Relaxed surfaces of Cu3AsSe4 (I-42m)

Miller indices refer to the conventional cell with roughly a = 5.6 Å, c = 11.1 Å. A slab's termination, or an adsorbate's site, needn't be the most stable one. Unless it was free, the lattice is the bulk crystal's, which may come from another functional.

A (102) slab (5 As, 15 Cu and 20 Se atoms), relaxed in RPBE:
40
Lattice="5.7061 0 0 0 16.07 0 0 0 22.2758" pbc="T T F"
Se 4.469 14.098 6.979
Se 4.282 2.124 7.086
As 0.194 3.946 7.059
Se 4.333 5.82 7.094
Se 4.204 9.936 7.145
Cu 5.364 0.084 7.63
Cu 5.327 7.883 7.678
Cu 5.284 12.028 7.662
Cu 3.09 14.046 8.917
Cu 2.924 2.023 9.117
Cu 2.947 5.851 9.08
Se 1.483 7.829 9.136
As 2.854 9.96 9.142
Se 1.489 12.13 9.075
Se 1.553 16.015 9.077
Se 1.417 3.955 9.253
Cu 0.019 12.005 11.027
Se 4.358 5.928 11.099
Cu 0.057 7.966 11.138
Se 4.261 13.957 11.101
As 0.07 16.001 11.138
Se 4.261 1.974 11.175
Cu 0.019 3.926 11.249
Se 4.358 10.003 11.177
Se 1.417 11.976 13.022
As 2.854 5.971 13.133
Se 1.483 8.102 13.14
Se 1.489 3.801 13.201
Cu 2.947 10.08 13.196
Cu 2.924 13.909 13.158
Se 1.553 15.986 13.198
Cu 3.09 1.885 13.359
Cu 5.284 3.904 14.613
Cu 5.327 8.048 14.598
Cu 5.364 15.847 14.646
Se 4.204 5.995 15.131
Se 4.333 10.111 15.182
As 0.194 11.985 15.216
Se 4.282 13.807 15.19
Se 4.469 1.833 15.297
